Relaxed structures: C2/m TaSb2(20-1) on P-3m1 Sb2Te(0001)

4 cells of TaSb2(20-1) on 7 of Sb2Te(0001), with [010] along [1-100]; the film is strained by +4.4% and +1.8% in the plane and −1.4% along its normal. The learned potential PET-MAD placed the film on the substrate, for up to three pairs of terminations. DFT then relaxed up to 6 Å on each side of the interface, with the rest of the substrate held and the rest of the film rigid, and the same atoms of each slab alone.

The interface (90 Sb, 24 Ta and 21 Te atoms), relaxed in r2SCAN+rVV10:
135
Lattice="0 7.4751 0 -15.1051 -3.7375 0 0 0 44.8" pbc="T T F"
Te -10.789 -1.245 7.111
Te -6.473 -1.245 7.111
Te -12.947 2.493 7.111
Te -8.631 2.493 7.111
Te -4.315 2.493 7.111
Te 0 2.493 7.111
Te -2.158 6.23 7.111
Sb -12.943 -2.487 8.79
Sb -15.1 1.25 8.79
Sb -10.785 1.25 8.79
Sb -6.469 1.25 8.79
Sb -2.153 1.25 8.79
Sb -8.627 4.988 8.79
Sb -4.311 4.988 8.79
Te -12.947 0.002 10.753
Te -8.631 0.002 10.753
Te -4.315 0.002 10.753
Te 0.001 0.002 10.753
Te -10.789 3.739 10.753
Te -6.473 3.739 10.753
Te -2.157 3.739 10.753
Sb -10.789 -1.246 12.672
Sb -6.474 -1.246 12.672
Sb -12.947 2.492 12.672
Sb -8.632 2.492 12.672
Sb -4.316 2.492 12.672
Sb 0 2.492 12.672
Sb -2.158 6.229 12.672
Te -12.947 -2.492 14.363
Te -10.789 1.246 14.363
Te -6.474 1.246 14.363
Te -2.158 1.246 14.363
Te -8.632 4.983 14.363
Te -4.316 4.983 14.363
Te 0 4.983 14.363
Sb -12.947 0 16.913
Sb -8.632 0 16.913
Sb -4.316 0 16.913
Sb 0 0 16.913
Sb -10.789 3.737 16.913
Sb -6.474 3.737 16.913
Sb -2.158 3.737 16.913
Sb -10.797 -1.249 18.433
Sb -6.473 -1.245 18.437
Sb -12.944 2.492 18.435
Sb -8.617 2.496 18.425
Sb -4.309 2.498 18.439
Sb -0.001 2.501 18.449
Sb -2.155 6.233 18.454
Sb -12.863 -2.522 20.634
Sb -10.872 1.193 20.584
Sb -6.555 1.266 20.598
Sb -8.519 4.975 20.611
Sb -4.221 5.01 20.778
Sb -0.076 5.031 20.779
Sb -2.132 1.358 20.946
Sb -8.686 -0.01 22.122
Sb -10.703 3.673 22.091
Sb -12.971 -0.018 22.183
Sb -4.43 0.069 22.233
Sb -6.421 3.724 22.19
Sb -14.992 -3.686 22.322
Sb -2.123 3.851 22.523
Sb -4.195 2.212 24.845
Sb -11.617 0.413 24.94
Sb -0.048 2.231 24.945
Sb -11.732 4.184 24.945
Sb -4.149 6.029 24.92
Sb -0.048 5.993 25.048
Sb -7.651 0.435 25.055
Sb -7.643 4.164 25.088
Ta -2.15 4.102 25.77
Ta -9.717 -1.502 25.95
Ta -2.157 0.417 25.903
Ta -9.702 2.288 25.948
Ta -12.675 -1.429 26.94
Ta -5.105 0.396 26.933
Ta -12.675 2.268 26.914
Ta -5.113 4.122 26.881
Sb -14.87 0.377 27.428
Sb -14.826 -3.314 27.464
Sb -7.266 -1.472 27.479
Sb -7.252 2.253 27.485
Sb -10.587 0.415 27.933
Sb -3.039 2.283 27.889
Sb -10.614 4.138 27.944
Sb -3.033 5.981 27.89
Sb -12.486 -1.477 29.868
Sb -4.933 0.392 29.868
Sb -12.486 2.261 29.868
Sb -4.933 4.13 29.868
Sb -8.228 -1.451 30.191
Sb -0.675 0.418 30.191
Sb -8.228 2.287 30.191
Sb -0.675 4.156 30.191
Ta -10.364 0.41 30.824
Ta -2.812 2.279 30.824
Ta -10.364 4.148 30.824
Ta -2.812 6.017 30.824
Ta -13.386 0.396 31.922
Ta -5.833 2.265 31.922
Ta -13.386 4.134 31.922
Ta -5.833 6.003 31.922
Sb -7.967 0.401 32.549
Sb -0.415 2.27 32.549
Sb -7.967 4.138 32.549
Sb -0.415 6.007 32.549
Sb -11.264 -1.457 32.879
Sb -3.711 0.412 32.879
Sb -11.264 2.281 32.879
Sb -3.711 4.15 32.879
Sb -13.164 0.404 34.804
Sb -5.611 2.273 34.804
Sb -13.164 4.142 34.804
Sb -5.611 6.01 34.804
Sb -8.932 0.408 35.246
Sb -1.38 2.277 35.246
Sb -8.932 4.146 35.246
Sb -1.38 6.015 35.246
Ta -11.078 -1.461 35.801
Ta -3.525 0.408 35.801
Ta -11.078 2.277 35.801
Ta -3.525 4.146 35.801
Ta -14.061 -1.462 36.786
Ta -6.508 0.407 36.786
Ta -14.061 2.276 36.786
Ta -6.508 4.145 36.786
Sb -8.624 -1.452 37.627
Sb -1.072 0.417 37.627
Sb -8.624 2.286 37.627
Sb -1.072 4.155 37.627
Sb -12.09 0.408 37.866
Sb -4.537 2.277 37.866
Sb -12.09 4.146 37.866
Sb -4.537 6.015 37.866

The strained slab of C2/m TaSb2(20-1) alone (48 Sb and 24 Ta atoms), relaxed in r2SCAN+rVV10:
72
Lattice="0 7.4751 0 -15.1051 -3.7375 0 0 0 26.88" pbc="T T F"
Sb -11.674 0.361 6.911
Sb -4.121 2.229 6.911
Sb -11.674 4.098 6.911
Sb -4.121 5.967 6.911
Sb -7.62 0.363 7.105
Sb -0.068 2.231 7.105
Sb -7.62 4.1 7.105
Sb -0.068 5.969 7.105
Ta -9.743 -1.508 8.005
Ta -2.19 0.361 8.004
Ta -9.743 2.23 8.005
Ta -2.19 4.099 8.005
Ta -12.602 -1.506 8.974
Ta -5.049 0.363 8.974
Ta -12.602 2.232 8.974
Ta -5.049 4.1 8.974
Sb -14.802 -3.38 9.467
Sb -7.25 -1.511 9.467
Sb -14.802 0.358 9.467
Sb -7.25 2.227 9.467
Sb -10.585 0.363 10.002
Sb -3.032 2.231 10.002
Sb -10.585 4.1 10.002
Sb -3.032 5.969 10.002
Sb -12.477 -1.515 11.934
Sb -4.924 0.354 11.934
Sb -12.477 2.223 11.934
Sb -4.924 4.092 11.934
Sb -8.218 -1.489 12.257
Sb -0.666 0.38 12.257
Sb -8.218 2.249 12.257
Sb -0.666 4.118 12.257
Ta -10.355 0.372 12.89
Ta -2.803 2.241 12.89
Ta -10.355 4.11 12.89
Ta -2.803 5.979 12.89
Ta -13.377 0.358 13.987
Ta -5.824 2.227 13.987
Ta -13.377 4.096 13.987
Ta -5.824 5.965 13.987
Sb -7.958 0.363 14.614
Sb -0.406 2.232 14.614
Sb -7.958 4.1 14.614
Sb -0.406 5.969 14.614
Sb -11.255 -1.495 14.945
Sb -3.702 0.374 14.945
Sb -11.255 2.243 14.945
Sb -3.702 4.112 14.945
Sb -13.155 0.366 16.87
Sb -5.602 2.235 16.87
Sb -13.155 4.104 16.87
Sb -5.602 5.972 16.87
Sb -8.923 0.37 17.312
Sb -1.371 2.239 17.312
Sb -8.923 4.108 17.312
Sb -1.371 5.977 17.312
Ta -11.068 -1.499 17.867
Ta -3.516 0.37 17.867
Ta -11.068 2.239 17.867
Ta -3.516 4.108 17.867
Ta -14.052 -1.5 18.851
Ta -6.499 0.369 18.851
Ta -14.052 2.238 18.851
Ta -6.499 4.107 18.851
Sb -8.615 -1.49 19.693
Sb -1.063 0.379 19.693
Sb -8.615 2.248 19.693
Sb -1.063 4.117 19.693
Sb -12.08 0.37 19.931
Sb -4.528 2.239 19.931
Sb -12.08 4.108 19.931
Sb -4.528 5.977 19.931

The interface (90 Sb, 24 Ta and 21 Te atoms), relaxed in r2SCAN+rVV10:
135
Lattice="0 7.4751 0 -15.1051 -3.7375 0 0 0 44.8" pbc="T T F"
Sb -15.101 -3.735 6.93
Sb -12.943 0.003 6.93
Sb -8.627 0.003 6.93
Sb -4.311 0.003 6.93
Sb -10.785 3.74 6.93
Sb -6.469 3.74 6.93
Sb -2.154 3.74 6.93
Sb -15.1 -1.238 8.446
Sb -10.784 -1.238 8.446
Sb -6.468 -1.238 8.446
Sb -12.942 2.499 8.446
Sb -8.626 2.499 8.446
Sb -4.31 2.499 8.446
Sb -2.152 6.237 8.446
Sb -12.951 -2.494 10.748
Sb -10.793 1.243 10.748
Sb -6.477 1.243 10.748
Sb -2.162 1.243 10.748
Sb -8.635 4.981 10.748
Sb -4.319 4.981 10.748
Sb -0.004 4.981 10.748
Sb -12.947 0 12.261
Sb -8.632 0 12.261
Sb -4.316 0 12.261
Sb 0 0 12.261
Sb -10.789 3.737 12.261
Sb -6.474 3.737 12.261
Sb -2.158 3.737 12.261
Te -10.789 -1.246 14.812
Te -6.474 -1.246 14.812
Te -12.947 2.492 14.812
Te -8.632 2.492 14.812
Te -4.316 2.492 14.812
Te 0 2.492 14.812
Te -2.158 6.229 14.812
Sb -12.947 -2.492 16.503
Sb -10.789 1.246 16.503
Sb -6.474 1.246 16.503
Sb -2.158 1.246 16.503
Sb -8.632 4.983 16.503
Sb -4.316 4.983 16.503
Sb 0 4.983 16.503
Te -8.594 0.011 18.408
Te -4.325 0.025 18.418
Te -10.799 3.747 18.447
Te -6.465 3.716 18.424
Te -12.94 0.02 18.457
Te -0.023 0.022 18.482
Te -2.162 3.73 18.464
Sb -6.469 -1.274 20.403
Sb -15.102 -1.219 20.422
Sb -10.746 -1.24 20.397
Sb -12.958 2.538 20.383
Sb -8.609 2.507 20.402
Sb -4.302 2.49 20.437
Sb -2.205 6.249 20.393
Te -12.863 -2.406 22.076
Te -6.497 1.19 22.072
Te -2.13 1.238 22.118
Te -10.785 1.282 22.073
Te -8.596 4.998 22.12
Te -4.351 4.973 22.143
Te -0.069 5.056 22.096
Sb -14.338 -2.969 25.074
Sb -6.754 -1.031 25.051
Sb -14.212 0.793 25.125
Sb -6.747 2.719 25.067
Sb -2.683 2.716 25.233
Sb -10.252 4.53 25.208
Sb -2.673 6.457 25.207
Sb -10.234 0.786 25.277
Ta -12.32 -1.098 26.132
Ta -4.775 0.814 26.108
Ta -12.332 2.711 26.129
Ta -4.785 4.569 26.086
Ta -7.691 0.829 27.092
Ta -0.148 2.681 27.091
Ta -7.692 4.57 27.099
Ta -0.143 6.409 27.123
Sb -9.865 -1.077 27.637
Sb -2.319 0.796 27.622
Sb -9.861 2.703 27.635
Sb -2.335 4.556 27.614
Sb -13.217 -2.923 28.129
Sb -5.649 -1.041 28.108
Sb -13.187 0.8 28.118
Sb -5.645 2.698 28.105
Sb -15.091 -1.042 30.059
Sb -7.539 0.827 30.059
Sb -15.091 2.695 30.059
Sb -7.539 4.564 30.059
Sb -10.833 -1.068 30.382
Sb -3.28 0.801 30.382
Sb -10.833 2.669 30.382
Sb -3.28 4.538 30.382
Ta -12.97 -2.929 31.015
Ta -5.417 -1.06 31.015
Ta -12.97 0.808 31.015
Ta -5.417 2.677 31.015
Ta -8.439 -1.046 32.113
Ta -0.886 0.823 32.113
Ta -8.439 2.691 32.113
Ta -0.886 4.56 32.113
Sb -10.573 0.818 32.74
Sb -3.02 2.687 32.74
Sb -10.573 4.556 32.74
Sb -3.02 6.424 32.74
Sb -13.869 -1.062 33.07
Sb -6.316 0.807 33.07
Sb -13.869 2.675 33.07
Sb -6.316 4.544 33.07
Sb -8.217 -1.054 34.995
Sb -0.664 0.815 34.995
Sb -8.217 2.684 34.995
Sb -0.664 4.552 34.995
Sb -11.538 0.811 35.437
Sb -3.985 2.679 35.437
Sb -11.538 4.548 35.437
Sb -3.985 6.417 35.437
Ta -13.683 -1.058 35.992
Ta -6.13 0.811 35.992
Ta -13.683 2.68 35.992
Ta -6.13 4.548 35.992
Ta -9.114 0.812 36.977
Ta -1.561 2.68 36.977
Ta -9.114 4.549 36.977
Ta -1.561 6.418 36.977
Sb -11.23 -1.067 37.818
Sb -3.677 0.802 37.818
Sb -11.23 2.67 37.818
Sb -3.677 4.539 37.818
Sb -14.695 -2.927 38.057
Sb -7.142 -1.058 38.057
Sb -14.695 0.81 38.057
Sb -7.142 2.679 38.057
